Relaxed structures: Ccce AuSn4(110) on P63/mmc Zn(0001)

2 cells of AuSn4(110) on 15 of Zn(0001), with [1-1-2] along [7-5-20]; the film is strained by +1.2% and +0.8% in the plane and −1.0% along its normal. The learned potential PET-MAD placed the film on the substrate, for up to three pairs of terminations. DFT then relaxed up to 6 Å on each side of the interface, with the rest of the substrate held and the rest of the film rigid, and the same atoms of each slab alone.

The interface (10 Au, 40 Sn and 75 Zn atoms), relaxed in r2SCAN+rVV10:
125
Lattice="-2.6277 9.1028 0 -9.1972 -2.2757 0 0 0 38.4" pbc="T T F"
Zn -7.891 -1.517 6.97
Zn -9.205 0.759 6.97
Zn -6.577 0.759 6.97
Zn -3.95 0.759 6.97
Zn -1.322 0.759 6.97
Zn -10.519 3.034 6.97
Zn -7.891 3.034 6.97
Zn -5.263 3.034 6.97
Zn -2.636 3.034 6.97
Zn -9.205 5.31 6.97
Zn -6.577 5.31 6.97
Zn -3.95 5.31 6.97
Zn -7.891 7.586 6.97
Zn -5.263 7.586 6.97
Zn -2.636 7.586 6.97
Zn -9.202 -0.759 9.347
Zn -6.574 -0.759 9.347
Zn -3.947 -0.759 9.347
Zn -7.888 1.516 9.347
Zn -5.261 1.516 9.347
Zn -2.633 1.516 9.347
Zn -9.202 3.792 9.347
Zn -6.574 3.792 9.347
Zn -3.947 3.792 9.347
Zn -1.319 3.792 9.347
Zn -10.516 6.068 9.347
Zn -7.888 6.068 9.347
Zn -5.261 6.068 9.347
Zn -2.633 6.068 9.347
Zn -3.947 8.344 9.347
Zn -7.883 -1.517 11.644
Zn -9.197 0.759 11.644
Zn -6.569 0.759 11.644
Zn -3.942 0.759 11.644
Zn -1.314 0.759 11.644
Zn -10.511 3.034 11.644
Zn -7.883 3.034 11.644
Zn -5.255 3.034 11.644
Zn -2.628 3.034 11.644
Zn -9.197 5.31 11.644
Zn -6.569 5.31 11.644
Zn -3.942 5.31 11.644
Zn -7.883 7.586 11.644
Zn -5.255 7.586 11.644
Zn -2.628 7.586 11.644
Zn -5.252 1.555 13.847
Zn -9.218 -0.76 13.937
Zn -6.593 -0.763 13.923
Zn -3.948 -0.732 13.898
Zn -7.906 1.536 13.895
Zn -2.616 1.518 13.893
Zn -9.208 3.833 13.933
Zn -6.574 3.805 13.947
Zn -3.969 3.798 13.912
Zn -1.315 3.788 13.88
Zn -7.905 6.07 13.889
Zn -5.279 6.077 13.939
Zn -2.639 6.085 13.879
Zn -3.939 8.375 13.909
Zn -10.521 6.084 13.95
Zn -6.533 0.862 16.055
Zn -10.507 3.035 16.125
Zn -2.64 3.019 16.138
Zn -3.919 0.821 16.195
Zn -7.899 3.064 16.223
Zn -3.985 5.27 16.199
Zn -7.877 7.577 16.15
Zn -5.235 7.64 16.171
Zn -2.617 7.618 16.236
Zn -7.853 -1.54 16.343
Zn -9.209 0.759 16.28
Zn -6.617 5.314 16.274
Zn -9.195 5.314 16.64
Zn -1.352 0.751 16.726
Zn -5.263 3.024 16.712
Sn -2.72 5.918 18.639
Au -8.937 -0.649 18.697
Sn -6.169 -0.047 18.653
Au -5.351 4.906 18.676
Sn -9.357 2.161 18.888
Sn -6.122 7.709 18.895
Sn -8.132 5.044 19.425
Sn -2.456 1.547 19.529
Sn -5.732 2.574 20.123
Sn -2.5 8.407 20.194
Sn -7.833 0.042 21.328
Sn -4.506 5.675 21.329
Au -2.465 -0.603 21.496
Au -8.32 2.898 21.474
Sn -1.903 4.075 21.582
Sn -7.85 7.463 21.586
Sn -4.072 1.589 22.494
Sn -9.977 5.018 22.474
Sn -0.642 0.841 23.097
Sn -6.518 4.276 23.098
Sn -8.624 1.653 24.067
Sn -5.34 7.343 24.067
Au -2.166 2.97 24.248
Au -8.078 6.383 24.248
Sn -5.99 0.131 24.428
Sn -2.705 5.82 24.428
Sn -4.805 3.259 25.406
Sn -10.717 6.672 25.406
Sn -2.569 0.648 25.921
Sn -8.482 4.061 25.921
Sn -1.362 3.772 27.029
Sn -7.274 7.185 27.029
Au -5.143 0.893 27.109
Au -11.055 4.306 27.109
Sn -7.893 0.062 27.242
Sn -4.609 5.751 27.242
Sn -6.781 3 28.118
Sn -3.496 8.689 28.118
Sn -3.245 2.198 28.839
Sn -9.158 5.611 28.839
Au -8.076 -1.232 29.733
Au -4.792 4.457 29.733
Sn -5.465 -0.168 29.823
Sn -2.18 5.522 29.823
Sn -8.917 1.428 29.996
Sn -5.632 7.118 29.996
Sn -1.514 0.519 30.931
Sn -7.427 3.932 30.931
Sn -4.718 2.274 31.532
Sn -10.631 5.687 31.532

The strained slab of Ccce AuSn4(110) alone (10 Au and 40 Sn atoms), relaxed in r2SCAN+rVV10:
50
Lattice="-2.6277 9.1028 0 -9.1972 -2.2757 0 0 0 26.88" pbc="T T F"
Sn -6.545 -0.047 6.91
Sn -3.261 5.643 6.91
Sn -9.774 2.047 7.311
Sn -6.489 7.737 7.31
Au -9.177 -0.639 7.537
Au -5.892 5.05 7.537
Sn -2.699 1.393 7.786
Sn -8.612 4.806 7.786
Sn -5.96 2.467 8.372
Sn -2.675 8.157 8.372
Sn -7.804 0.158 9.849
Sn -4.519 5.847 9.849
Au -2.602 -0.51 9.898
Au -8.514 2.904 9.898
Sn -2.086 4.179 9.918
Sn -7.998 7.592 9.917
Sn -4.147 1.732 10.748
Sn -10.06 5.145 10.748
Sn -0.708 0.904 11.458
Sn -6.62 4.318 11.458
Sn -8.66 1.727 12.445
Sn -5.375 7.417 12.445
Au -2.201 3.044 12.626
Au -8.114 6.457 12.626
Sn -6.026 0.205 12.806
Sn -2.741 5.894 12.806
Sn -4.84 3.333 13.784
Sn -10.753 6.746 13.784
Sn -2.605 0.722 14.3
Sn -8.517 4.135 14.3
Sn -1.397 3.846 15.408
Sn -7.31 7.259 15.408
Au -5.178 0.967 15.487
Au -11.091 4.38 15.487
Sn -7.929 0.136 15.62
Sn -4.644 5.825 15.62
Sn -6.817 3.074 16.496
Sn -3.532 8.763 16.496
Sn -3.281 2.272 17.218
Sn -9.193 5.685 17.218
Au -8.112 -1.158 18.111
Au -4.827 4.531 18.111
Sn -5.5 -0.094 18.201
Sn -2.216 5.596 18.201
Sn -8.953 1.502 18.374
Sn -5.668 7.191 18.374
Sn -1.55 0.593 19.309
Sn -7.462 4.006 19.309
Sn -4.754 2.348 19.91
Sn -10.666 5.761 19.91

The interface (10 Au, 40 Sn and 75 Zn atoms), relaxed in r2SCAN+rVV10:
125
Lattice="-2.6277 9.1028 0 -9.1972 -2.2757 0 0 0 38.4" pbc="T T F"
Zn -7.891 -1.517 7.059
Zn -9.205 0.759 7.059
Zn -6.577 0.759 7.059
Zn -3.95 0.759 7.059
Zn -1.322 0.759 7.059
Zn -10.519 3.034 7.059
Zn -7.891 3.034 7.059
Zn -5.263 3.034 7.059
Zn -2.636 3.034 7.059
Zn -9.205 5.31 7.059
Zn -6.577 5.31 7.059
Zn -3.95 5.31 7.059
Zn -7.891 7.586 7.059
Zn -5.263 7.586 7.059
Zn -2.636 7.586 7.059
Zn -9.202 -0.759 9.437
Zn -6.574 -0.759 9.437
Zn -3.947 -0.759 9.437
Zn -7.888 1.516 9.437
Zn -5.261 1.516 9.437
Zn -2.633 1.516 9.437
Zn -9.202 3.792 9.437
Zn -6.574 3.792 9.437
Zn -3.947 3.792 9.437
Zn -1.319 3.792 9.437
Zn -10.516 6.068 9.437
Zn -7.888 6.068 9.437
Zn -5.261 6.068 9.437
Zn -2.633 6.068 9.437
Zn -3.947 8.344 9.437
Zn -7.883 -1.517 11.733
Zn -9.197 0.759 11.733
Zn -6.569 0.759 11.733
Zn -3.942 0.759 11.733
Zn -1.314 0.759 11.733
Zn -10.511 3.034 11.733
Zn -7.883 3.034 11.733
Zn -5.255 3.034 11.733
Zn -2.628 3.034 11.733
Zn -9.197 5.31 11.733
Zn -6.569 5.31 11.733
Zn -3.942 5.31 11.733
Zn -7.883 7.586 11.733
Zn -5.255 7.586 11.733
Zn -2.628 7.586 11.733
Zn -9.201 -0.754 13.983
Zn -6.555 -0.762 13.992
Zn -3.947 -0.743 14.024
Zn -7.902 1.53 13.994
Zn -5.241 1.506 13.97
Zn -2.654 1.528 14.009
Zn -9.232 3.809 13.977
Zn -6.576 3.794 13.977
Zn -3.913 3.799 14.014
Zn -1.337 3.815 14.018
Zn -10.51 6.06 14.015
Zn -7.901 6.085 14.015
Zn -5.267 6.067 13.982
Zn -2.628 6.068 13.988
Zn -3.959 8.356 14
Zn -6.53 0.74 16.236
Zn -9.195 0.794 16.244
Zn -5.182 2.996 16.186
Zn -7.962 3.065 16.214
Zn -7.854 -1.509 16.312
Zn -1.302 0.817 16.258
Zn -6.561 5.262 16.274
Zn -3.878 5.299 16.339
Zn -2.563 7.529 16.283
Zn -5.243 7.551 16.279
Zn -2.604 3.042 16.534
Zn -9.198 5.323 16.472
Zn -7.87 7.574 16.452
Zn -3.902 0.789 16.804
Zn -10.467 3.051 16.942
Sn -6.611 2.528 18.643
Au -6.423 8.077 18.813
Sn -3.687 8.533 18.75
Sn -8.695 -0.039 18.988
Sn -5.366 5.47 19.011
Sn -9.037 7.219 19.249
Sn -2.775 3.959 19.323
Au -9.325 2.702 19.448
Sn -4.451 1.25 20.249
Sn -10.691 4.889 20.297
Sn -7.373 4.239 21.108
Sn -1.252 0.941 21.271
Sn -6.206 7.36 21.688
Sn -9.354 1.418 22.033
Au -3.022 2.996 22.12
Au -8.886 6.389 22.145
Sn -6.588 0.121 22.17
Sn -3.52 5.816 22.198
Sn -5.577 3.189 23.253
Sn -11.387 6.6 23.347
Sn -3.265 0.572 23.798
Sn -9.178 3.986 23.798
Sn -2.083 3.703 24.777
Sn -7.995 7.116 24.777
Au -5.906 0.861 24.958
Au -2.621 6.551 24.958
Sn -8.643 -0.097 25.137
Sn -5.359 5.592 25.137
Sn -7.467 3.015 26.108
Sn -4.182 8.704 26.108
Sn -4.109 2.362 26.59
Sn -10.022 5.775 26.59
Au -8.833 -1.232 27.784
Sn -6.164 -0.115 27.803
Sn -9.595 1.577 27.814
Au -5.549 4.457 27.784
Sn -2.88 5.575 27.803
Sn -6.31 7.266 27.814
Sn -2.29 1.468 28.725
Sn -8.202 4.881 28.725
Sn -5.826 2.327 29.727
Sn -2.541 8.016 29.727
Au -8.523 2.45 30.279
Au -5.238 8.139 30.279
Sn -8.023 -0.308 30.414
Sn -4.738 5.381 30.414
Sn -1.986 4.037 30.645
Sn -7.899 7.45 30.645
Sn -3.459 1.463 31.455
Sn -9.372 4.876 31.455

The strained slab of Ccce AuSn4(110) alone (10 Au and 40 Sn atoms), relaxed in r2SCAN+rVV10:
50
Lattice="-2.6277 9.1028 0 -9.1972 -2.2757 0 0 0 26.88" pbc="T T F"
Sn -6.595 3.239 6.923
Sn -3.309 8.93 6.924
Sn -8.431 0.12 7.61
Sn -5.149 5.809 7.608
Sn -2.634 4.159 7.919
Sn -8.546 7.57 7.915
Au -3.253 -0.647 8.072
Au -9.166 2.767 8.073
Sn -4.56 1.731 8.546
Sn -10.473 5.145 8.546
Sn -1.279 0.84 9.654
Sn -7.191 4.254 9.652
Sn -6.55 0.133 10.505
Sn -3.267 5.823 10.509
Sn -9.322 1.384 10.57
Au -2.953 2.968 10.604
Au -8.864 6.381 10.603
Sn -6.038 7.074 10.569
Sn -5.456 3.211 11.778
Sn -11.367 6.625 11.778
Sn -3.26 0.597 12.286
Sn -9.173 4.011 12.286
Sn -2.078 3.728 13.265
Sn -7.991 7.142 13.265
Au -5.901 0.886 13.446
Au -2.616 6.576 13.446
Sn -8.639 -0.072 13.625
Sn -5.354 5.618 13.625
Sn -1.55 -0.374 14.596
Sn -7.462 3.04 14.596
Sn -4.105 2.387 15.079
Sn -10.017 5.801 15.079
Au -8.829 -1.207 16.272
Sn -6.16 -0.089 16.291
Sn -9.59 1.602 16.302
Au -5.544 4.482 16.272
Sn -2.875 5.6 16.291
Sn -6.306 7.292 16.302
Sn -2.285 1.493 17.213
Sn -8.198 4.906 17.213
Sn -5.821 2.352 18.215
Sn -2.536 8.041 18.215
Au -8.518 2.475 18.767
Au -5.234 8.165 18.767
Sn -8.018 -0.283 18.902
Sn -4.734 5.406 18.902
Sn -1.982 4.062 19.133
Sn -7.894 7.476 19.133
Sn -3.454 1.488 19.943
Sn -9.367 4.902 19.943

The interface (10 Au, 40 Sn and 75 Zn atoms), relaxed in r2SCAN+rVV10:
125
Lattice="-2.6277 9.1028 0 -9.1972 -2.2757 0 0 0 38.4" pbc="T T F"
Zn -7.891 -1.517 6.655
Zn -9.205 0.759 6.655
Zn -6.577 0.759 6.655
Zn -3.95 0.759 6.655
Zn -1.322 0.759 6.655
Zn -10.519 3.034 6.655
Zn -7.891 3.034 6.655
Zn -5.263 3.034 6.655
Zn -2.636 3.034 6.655
Zn -9.205 5.31 6.655
Zn -6.577 5.31 6.655
Zn -3.95 5.31 6.655
Zn -7.891 7.586 6.655
Zn -5.263 7.586 6.655
Zn -2.636 7.586 6.655
Zn -9.202 -0.759 9.033
Zn -6.574 -0.759 9.033
Zn -3.947 -0.759 9.033
Zn -7.888 1.516 9.033
Zn -5.261 1.516 9.033
Zn -2.633 1.516 9.033
Zn -9.202 3.792 9.033
Zn -6.574 3.792 9.033
Zn -3.947 3.792 9.033
Zn -1.319 3.792 9.033
Zn -10.516 6.068 9.033
Zn -7.888 6.068 9.033
Zn -5.261 6.068 9.033
Zn -2.633 6.068 9.033
Zn -3.947 8.344 9.033
Zn -7.883 -1.517 11.329
Zn -9.197 0.759 11.329
Zn -6.569 0.759 11.329
Zn -3.942 0.759 11.329
Zn -1.314 0.759 11.329
Zn -10.511 3.034 11.329
Zn -7.883 3.034 11.329
Zn -5.255 3.034 11.329
Zn -2.628 3.034 11.329
Zn -9.197 5.31 11.329
Zn -6.569 5.31 11.329
Zn -3.942 5.31 11.329
Zn -7.883 7.586 11.329
Zn -5.255 7.586 11.329
Zn -2.628 7.586 11.329
Zn -3.946 -0.745 13.546
Zn -6.584 -0.758 13.556
Zn -9.2 -0.731 13.596
Zn -7.91 1.513 13.58
Zn -5.252 1.534 13.579
Zn -2.607 1.545 13.631
Zn -9.221 3.793 13.584
Zn -6.578 3.811 13.603
Zn -3.938 3.799 13.562
Zn -1.312 3.784 13.628
Zn -10.508 6.085 13.578
Zn -7.888 6.067 13.626
Zn -5.263 6.067 13.603
Zn -2.637 6.056 13.592
Zn -3.949 8.36 13.583
Zn -6.564 0.706 15.812
Zn -7.95 3.058 15.796
Zn -2.511 7.537 15.803
Zn -7.883 -1.491 15.942
Zn -3.933 0.745 15.894
Zn -1.275 0.825 15.9
Zn -5.21 3.047 15.88
Zn -7.882 7.596 15.91
Zn -5.297 7.568 15.854
Zn -10.483 2.979 15.983
Zn -3.923 5.3 15.985
Zn -2.604 3.047 16.111
Zn -9.17 5.348 16.073
Zn -6.541 5.316 16.056
Zn -9.135 0.736 16.778
Sn -6.812 2.246 18.199
Sn -3.796 8.041 18.18
Sn -1.793 1.837 18.823
Sn -7.7 5.141 18.837
Au -8.404 0.362 19.432
Sn -10.351 6.667 19.406
Au -5.148 6.083 19.535
Sn -4.341 3.379 19.566
Sn -5.587 0.305 20.34
Sn -2.256 6.021 20.278
Sn -8.3 2.799 20.974
Sn -5.029 8.495 21.066
Sn -9.501 -0.393 21.875
Sn -6.316 5.299 21.925
Au -11.514 5.938 22.137
Au -5.622 2.526 22.158
Sn -2.834 3.483 22.32
Sn -8.815 6.947 22.283
Sn -4.159 0.406 23.346
Sn -10.077 3.785 23.295
Sn -7.553 1.144 23.82
Sn -4.268 6.833 23.82
Sn -8.717 -1.956 24.8
Sn -5.433 3.733 24.8
Au -5.982 -0.998 24.981
Au -2.697 4.691 24.981
Sn -2.158 1.841 25.16
Sn -8.071 5.255 25.16
Sn -9.249 2.14 26.131
Sn -5.964 7.83 26.131
Sn -5.641 1.312 26.662
Sn -2.357 7.001 26.662
Au -3.037 1.102 27.738
Sn -3.48 3.973 27.693
Au -8.949 4.515 27.738
Sn -9.392 7.387 27.693
Sn -9.494 -0.42 27.941
Sn -6.209 5.269 27.941
Sn -7.303 2.399 28.998
Sn -4.018 8.089 28.998
Sn -4.899 0.035 29.644
Sn -10.811 3.448 29.644
Au -9.444 1.065 30.303
Au -6.16 6.754 30.303
Sn -2.887 2.32 30.448
Sn -8.799 5.734 30.448
Sn -8.817 -1.603 30.851
Sn -5.533 4.087 30.851
Sn -2.366 -0.362 31.881
Sn -8.278 3.051 31.881

The strained slab of Ccce AuSn4(110) alone (10 Au and 40 Sn atoms), relaxed in r2SCAN+rVV10:
50
Lattice="-2.6277 9.1028 0 -9.1972 -2.2757 0 0 0 26.88" pbc="T T F"
Sn -7.184 2.335 6.438
Sn -3.9 8.024 6.437
Sn -1.836 1.823 7.449
Sn -7.75 5.235 7.45
Sn -4.606 3.225 7.902
Sn -10.52 6.637 7.902
Au -8.435 0.391 8.012
Au -5.153 6.081 8.012
Sn -5.688 0.447 8.67
Sn -2.405 6.136 8.671
Sn -2.305 -0.533 9.36
Sn -8.217 2.88 9.361
Sn -9.649 -0.393 10.393
Sn -6.364 5.296 10.394
Au -5.611 2.526 10.661
Sn -2.941 3.578 10.698
Au -11.524 5.939 10.661
Sn -8.853 6.992 10.698
Sn -4.122 0.371 11.718
Sn -10.034 3.785 11.718
Sn -7.507 1.101 12.28
Sn -4.223 6.79 12.28
Sn -8.672 -1.999 13.26
Sn -5.387 3.691 13.26
Au -5.937 -1.041 13.441
Au -2.652 4.649 13.441
Sn -2.113 1.799 13.62
Sn -8.025 5.212 13.62
Sn -9.204 2.097 14.591
Sn -5.919 7.787 14.591
Sn -5.596 1.269 15.123
Sn -2.311 6.959 15.123
Au -2.991 1.059 16.198
Sn -3.435 3.931 16.154
Au -8.904 4.473 16.198
Sn -9.347 7.344 16.154
Sn -9.448 -0.463 16.401
Sn -6.164 5.226 16.401
Sn -7.258 2.357 17.458
Sn -3.973 8.046 17.458
Sn -4.853 -0.008 18.104
Sn -10.766 3.406 18.104
Au -9.399 1.022 18.763
Au -6.114 6.711 18.763
Sn -2.841 2.278 18.908
Sn -8.754 5.691 18.908
Sn -8.772 -1.645 19.311
Sn -5.487 4.044 19.311
Sn -2.321 -0.405 20.341
Sn -8.233 3.009 20.341
